Relaxed crystal structures

CuAlTe2 (Pmc21), relaxed in r2SCAN+rVV10:
{"group": "Pmc2_1", "cell": {"a": 4.211, "b": 7.345, "c": 6.997}, "sites": [["Cu", "2a", 0, 0.3285, 0], ["Al", "2b", 0.5, 0.8378, -0.0068], ["Te", "2a", 0, 0.3431, 0.3657], ["Te", "2b", 0.5, 0.8257, 0.3702]]}

CuAlTeSe (I212121), relaxed in r2SCAN+rVV10:
{"group": "I2_12_12_1", "cell": {"a": 5.727, "b": 5.762, "c": 11.661}, "sites": [["Cu", "4a", 0.2777, 0, 0.25], ["Al", "4b", 0.25, 0.5227, 0], ["Te", "4c", 0, 0.25, 0.1321], ["Se", "4c", 0, 0.25, 0.6246]]}

Cu2Al2Te3Se (Fmm2), relaxed in r2SCAN+rVV10:
{"group": "Fmm2", "cell": {"a": 8.264, "b": 8.339, "c": 11.852}, "sites": [["Cu", "8c", 0, 0.2365, 0], ["Al", "8d", 0.2382, 0, 0.2394], ["Se", "4a", 0, 0, 0.1179], ["Te", "4a", 0, 0, 0.611], ["Te", "8b", 0.25, 0.25, 0.3738]]}

Cu5AlTe4 (I-42m), relaxed in r2SCAN+rVV10:
{"group": "I-42m", "cell": {"a": 5.97, "c": 12.427}, "sites": [["Al", "2a", 0, 0, 0], ["Cu", "2b", 0, 0, 0.5], ["Cu", "4d", 0, 0.5, 0.25], ["Cu", "4e", 0, 0, 0.2412], ["Te", "8i", 0.2538, 0.2538, 0.1224]]}

CuAlTeSe (P2221), relaxed in r2SCAN+rVV10:
{"group": "P222_1", "cell": {"a": 5.72, "b": 5.854, "c": 5.759}, "sites": [["Cu", "2a", 0.2768, 0, 0], ["Al", "2b", 0.7338, 0.5, 0], ["Te", "2c", 0, 0.2339, 0.25], ["Se", "2d", 0.5, 0.7462, 0.25]]}

CuAlTeSe (Cc), relaxed in r2SCAN+rVV10:
{"group": "Cc", "cell": {"a": 8.186, "b": 8.185, "c": 7.103, "beta": 125.97}, "sites": [["Cu", "4a", 0.987, 0.1135, 0], ["Al", "4a", 0.5143, 0.1375, 0.0016], ["Te", "4a", 0.3729, 0.128, 0.25], ["Se", "4a", 0.8783, 0.1248, 0.252]]}

CuAlSe2 (P-4m2), relaxed in r2SCAN+rVV10:
{"group": "P-4m2", "cell": {"a": 3.899, "c": 5.609}, "sites": [["Cu", "1a", 0, 0, 0], ["Al", "1c", 0.5, 0.5, 0.5], ["Se", "2g", 0, 0.5, 0.248]]}
